Relaxed structures: Immm Na2PtO2(010) on Pnma YScO3(001)

3 cells of Na2PtO2(010) on 2 of YScO3(001), with [101] along [110]; the film is strained by +3.8% and −1.3% in the plane and −0.1% along its normal. The learned potential PET-MAD placed the film on the substrate, for up to three pairs of terminations. DFT then relaxed up to 6 Å on each side of the interface, with the rest of the substrate held and the rest of the film rigid, and the same atoms of each slab alone.

The interface (48 Na, 132 O, 24 Pt, 28 Sc and 28 Y atoms), relaxed in r2SCAN+rVV10:
260
Lattice="5.7148 7.8883 0 -5.7148 7.8883 0 0 0 50.4" pbc="T T F"
O 2.09 3.762 7.408
O -3.622 8.069 7.412
O 2.092 8.069 7.412
O 2.09 11.65 7.408
O 0.326 5.915 7.678
O 0.326 13.804 7.678
Y -2.638 9.862 8.149
Y 3.076 9.862 8.149
Sc 0.224 3.983 8.193
Y -3.105 5.919 8.18
Y 2.609 5.918 8.18
Sc -5.49 7.848 8.198
Sc 0.224 7.848 8.198
Sc 0.224 11.872 8.193
O -0.369 1.972 8.444
O -0.369 9.86 8.444
O -1.653 4.486 9.265
O -1.648 7.343 9.267
O 4.067 7.343 9.267
O -1.653 12.374 9.265
O 1.082 4.363 9.956
O -4.629 7.458 9.955
O 1.086 7.458 9.955
O 1.082 12.252 9.956
O -3.183 9.86 10.223
O 2.532 9.86 10.223
Y -0.357 5.912 10.734
Y -0.357 13.8 10.734
Sc -2.815 3.961 10.9
Sc -2.813 7.87 10.901
Sc 2.902 7.87 10.901
Sc -2.815 11.849 10.9
Y 0.382 1.973 11.011
Y 0.382 9.862 11.011
O -2.518 5.916 11.602
O 3.196 5.916 11.602
O -1.103 3.376 11.94
O -1.103 8.46 11.94
O 4.611 8.46 11.94
O -1.103 11.264 11.94
O 1.756 3.413 12.573
O -3.959 8.42 12.573
O 1.756 8.42 12.573
O 1.756 11.301 12.573
O 0.326 5.916 12.896
O 0.326 13.805 12.896
Y -2.494 9.86 13.495
Y 3.221 9.86 13.495
Sc 0 0 13.598
Sc 0 3.944 13.598
Sc 0 7.888 13.598
Sc 0 11.832 13.598
Y -3.221 5.916 13.7
Y 2.494 5.916 13.7
O -0.326 1.972 14.3
O -0.326 9.86 14.3
O -1.756 4.476 14.623
O -1.756 7.357 14.623
O 3.959 7.357 14.623
O -1.756 12.364 14.623
O 1.102 4.476 15.281
O -4.613 7.357 15.281
O 1.102 7.357 15.281
O 1.102 12.364 15.281
O -3.183 9.86 15.604
O 2.531 9.86 15.604
Y -0.364 5.916 16.204
Y -0.364 13.805 16.204
Sc -2.857 3.944 16.306
Sc 2.857 3.944 16.306
Sc -2.857 7.888 16.306
Sc 2.857 7.888 16.306
Y 0.364 1.972 16.409
Y 0.364 9.86 16.409
O -2.531 5.916 17.008
O 3.183 5.916 17.008
O -1.102 3.413 17.332
O -1.102 8.42 17.332
O 4.613 8.42 17.332
O -1.102 11.301 17.332
O 1.756 3.413 17.989
O -3.959 8.42 17.989
O 1.756 8.42 17.989
O 1.756 11.301 17.989
O 0.326 5.916 18.313
O 0.326 13.805 18.313
Y -2.494 9.86 18.912
Y 3.221 9.86 18.912
Sc 0 0 19.015
Sc 0 3.944 19.015
Sc 0 7.888 19.015
Sc 0 11.832 19.015
Y -3.221 5.916 19.117
Y 2.494 5.916 19.117
O -0.326 1.972 19.717
O -0.326 9.86 19.717
O -1.756 4.476 20.04
O -1.756 7.357 20.04
O 3.959 7.357 20.04
O -1.756 12.364 20.04
O 1.172 7.326 20.64
O -4.559 7.368 20.646
O 1.181 12.442 20.635
O 1.118 4.487 20.682
O -3.052 9.87 21.074
O 2.43 9.861 21.061
Y -0.462 13.824 21.469
Y -0.291 6.007 21.651
Sc -2.821 7.879 21.722
Sc 2.838 7.943 21.724
Sc 2.814 11.781 21.693
Y 0.406 1.875 21.78
Sc 2.834 3.974 21.795
Y 0.208 9.877 21.973
O -2.481 5.82 22.395
O 3.034 5.983 22.401
O -0.926 8.03 22.548
O 4.833 8.041 22.54
O -0.865 11.797 22.479
O -1.296 3.026 23.001
O 1.469 3.31 23.222
O -4.022 8.467 23.275
O 1.65 8.371 23.495
O 1.642 11.494 23.55
O 0.221 5.824 24.135
Sc -0.001 0.105 24.354
Sc -0.123 3.745 24.425
Y -3.068 5.658 24.428
O -0.669 9.893 24.366
Y 2.546 6.253 24.514
Sc -0.393 7.883 24.544
Sc -0.364 11.899 24.461
Y 2.786 9.895 24.635
Y -2.964 9.936 24.685
O 0.474 13.914 24.741
O -2.305 12.176 24.753
O 3.883 8.051 25.109
O -2.295 7.57 25.183
O 0.521 1.97 25.449
O -1.947 4.048 25.576
O -0.149 7.759 26.899
O 1.923 9.326 26.908
O -0.08 11.864 27.03
Na -0.692 5.474 27.094
Pt -0.121 9.818 27.072
O -2.179 10.29 27.053
Na 0.201 14.101 27.121
O 1.621 5.153 27.236
Pt 1.796 7.204 27.181
Na 4.338 8.823 27.207
Na -2.476 8.042 27.31
Na 2.306 11.591 27.308
Pt -2.104 12.401 27.315
Na 1.198 2.877 27.378
O 3.715 6.546 27.454
O -0.971 5.315 29.44
Pt -2.967 5.872 29.439
Na -0.471 7.609 29.397
Na 2.197 9.406 29.387
Na -2.399 10.251 29.431
Na 0.224 12.021 29.413
O 0.757 14.317 29.4
Pt -1.062 3.245 29.492
Na 1.414 4.979 29.498
O -2.877 7.933 29.496
Pt -4.875 8.494 29.47
O 4.561 9.069 29.474
O 2.655 11.7 29.481
O 0.925 2.666 29.558
Na 4.135 6.753 29.585
Na -0.634 5.47 31.722
Pt 1.811 7.198 31.73
O -0.182 7.761 31.693
Na -2.52 8.108 31.737
Na 4.246 8.936 31.737
O 1.901 9.259 31.701
Pt -0.092 9.826 31.713
O -2.084 10.393 31.718
Na 2.337 11.541 31.73
O -0.002 11.889 31.723
Na 0.462 14.172 31.722
Na 1.291 2.846 31.765
O 1.723 5.136 31.753
O 3.804 6.632 31.787
Pt -1.996 12.455 31.76
O 0.953 2.698 33.999
Pt -1.039 3.258 33.995
Na 1.404 4.979 33.996
O -0.952 5.327 33.999
Pt -2.944 5.888 33.995
Na 4.141 6.789 33.998
Na -0.501 7.608 33.996
O -2.857 7.957 33.999
Pt -4.849 8.517 33.995
O 4.588 9.075 33.997
Na 2.236 9.418 33.998
Na -2.405 10.238 33.996
O 2.683 11.704 33.997
Na 0.331 12.048 33.998
O 0.778 14.334 33.997
Na 1.283 2.844 36.266
O 1.731 5.13 36.265
Na -0.622 5.474 36.266
O 3.81 6.642 36.267
Pt 1.818 7.202 36.263
O -0.174 7.76 36.265
Na -2.526 8.103 36.266
Na 4.262 8.923 36.264
O 1.905 9.271 36.267
Pt -0.087 9.832 36.263
O -2.079 10.389 36.265
Na 2.357 11.552 36.264
O 0 11.901 36.267
Pt -1.992 12.461 36.263
Na 0.452 14.182 36.264
O 0.953 2.698 38.535
Pt -1.039 3.258 38.531
Na 1.404 4.979 38.532
O -0.952 5.327 38.535
Pt -2.944 5.888 38.531
Na 4.141 6.789 38.534
Na -0.501 7.608 38.532
O -2.857 7.957 38.535
Pt -4.849 8.517 38.531
O 4.588 9.075 38.533
Na 2.236 9.418 38.534
Na -2.405 10.238 38.532
O 2.683 11.704 38.533
Na 0.331 12.048 38.534
O 0.778 14.334 38.533
Na 1.252 2.832 40.78
O 1.732 5.14 40.815
Na -0.653 5.462 40.78
O 3.809 6.635 40.819
O -0.173 7.769 40.815
Na -2.558 8.091 40.78
Na 4.292 8.94 40.776
O 1.904 9.265 40.819
O -2.078 10.399 40.815
Na 2.388 11.57 40.776
O -0.001 11.894 40.819
Na 0.483 14.199 40.776
Pt 1.818 7.202 40.854
Pt -0.087 9.832 40.854
Pt -1.992 12.461 40.854
Pt -1.035 3.262 43.012
Na 1.257 4.892 43.015
Pt -2.94 5.892 43.012
Na 4.294 6.888 43.018
Na -0.648 7.521 43.015
Pt -4.845 8.521 43.012
O 4.604 9.096 43.04
Na 2.389 9.518 43.018
Na -2.553 10.151 43.015
O 2.699 11.725 43.04
Na 0.484 12.147 43.018
O 0.794 14.355 43.04
O 0.945 2.686 43.053
O -0.96 5.316 43.053
O -2.865 7.945 43.053

The strained slab of Immm Na2PtO2(010) alone (48 Na, 48 O and 24 Pt atoms), relaxed in r2SCAN+rVV10:
120
Lattice="5.7148 7.8883 0 -5.7148 7.8883 0 0 0 30.24" pbc="T T F"
Na 1.457 2.955 7.216
O 1.726 5.144 7.215
Na -0.448 5.585 7.216
O 3.808 6.645 7.212
Pt 1.815 7.21 7.244
O -0.179 7.774 7.216
Na -2.352 8.214 7.216
Na 4.078 8.834 7.216
O 1.903 9.275 7.213
Pt -0.09 9.839 7.244
O -2.084 10.403 7.216
Na 2.173 11.464 7.216
O -0.001 11.904 7.212
Pt -1.995 12.468 7.244
Na 0.268 14.093 7.216
O 0.947 2.693 9.412
Pt -1.043 3.262 9.376
O -0.958 5.323 9.412
Pt -2.948 5.892 9.376
O -2.863 7.952 9.412
Pt -4.853 8.521 9.376
O 4.586 9.09 9.413
O 2.681 11.719 9.413
O 0.776 14.349 9.413
Na 1.458 5.011 9.457
Na 4.076 6.769 9.455
Na -0.448 7.642 9.457
Na 2.172 9.398 9.455
Na -2.353 10.271 9.457
Na 0.267 12.028 9.455
Na 1.284 2.85 11.699
O 1.725 5.139 11.725
Na -0.621 5.479 11.699
O 3.809 6.638 11.725
Pt 1.815 7.203 11.736
O -0.18 7.769 11.726
Na -2.526 8.108 11.699
Na 4.25 8.927 11.699
O 1.904 9.267 11.725
Pt -0.09 9.833 11.736
O -2.085 10.398 11.725
Na 2.345 11.557 11.699
O -0.001 11.897 11.725
Pt -1.995 12.462 11.736
Na 0.44 14.186 11.699
O 0.95 2.699 13.974
Pt -1.042 3.259 13.969
Na 1.402 4.98 13.971
O -0.955 5.329 13.974
Pt -2.947 5.889 13.969
Na 4.138 6.79 13.972
Na -0.503 7.609 13.971
O -2.86 7.958 13.974
Pt -4.852 8.518 13.969
O 4.585 9.076 13.971
Na 2.233 9.419 13.972
Na -2.408 10.239 13.971
O 2.68 11.705 13.971
Na 0.328 12.049 13.972
O 0.776 14.335 13.971
Na 1.281 2.846 16.24
O 1.728 5.132 16.239
Na -0.624 5.475 16.24
O 3.807 6.643 16.241
Pt 1.815 7.204 16.237
O -0.177 7.761 16.239
Na -2.529 8.104 16.24
Na 4.259 8.924 16.239
O 1.902 9.273 16.241
Pt -0.09 9.833 16.237
O -2.082 10.391 16.239
Na 2.354 11.554 16.239
O -0.003 11.902 16.241
Pt -1.995 12.463 16.237
Na 0.449 14.183 16.239
O 0.95 2.699 18.509
Pt -1.042 3.259 18.505
Na 1.402 4.98 18.507
O -0.955 5.329 18.509
Pt -2.947 5.889 18.505
Na 4.138 6.79 18.508
Na -0.503 7.609 18.507
O -2.86 7.958 18.509
Pt -4.852 8.518 18.505
O 4.585 9.076 18.507
Na 2.233 9.419 18.508
Na -2.408 10.239 18.507
O 2.68 11.705 18.507
Na 0.328 12.049 18.508
O 0.776 14.335 18.507
Na 1.249 2.834 20.755
O 1.729 5.141 20.789
Na -0.656 5.463 20.755
O 3.806 6.636 20.793
Pt 1.816 7.203 20.829
O -0.176 7.771 20.789
Na -2.56 8.092 20.755
Na 4.29 8.941 20.751
O 1.902 9.266 20.793
Pt -0.089 9.833 20.829
O -2.081 10.4 20.789
Na 2.385 11.571 20.751
O -0.003 11.895 20.793
Pt -1.994 12.462 20.829
Na 0.48 14.2 20.751
O 0.943 2.687 23.027
Pt -1.038 3.263 22.987
Na 1.254 4.893 22.99
O -0.962 5.317 23.027
Pt -2.943 5.893 22.987
Na 4.292 6.89 22.993
Na -0.651 7.522 22.99
O -2.867 7.946 23.027
Pt -4.848 8.522 22.987
O 4.601 9.097 23.014
Na 2.387 9.519 22.993
Na -2.555 10.152 22.99
O 2.696 11.726 23.014
Na 0.482 12.149 22.993
O 0.791 14.356 23.014
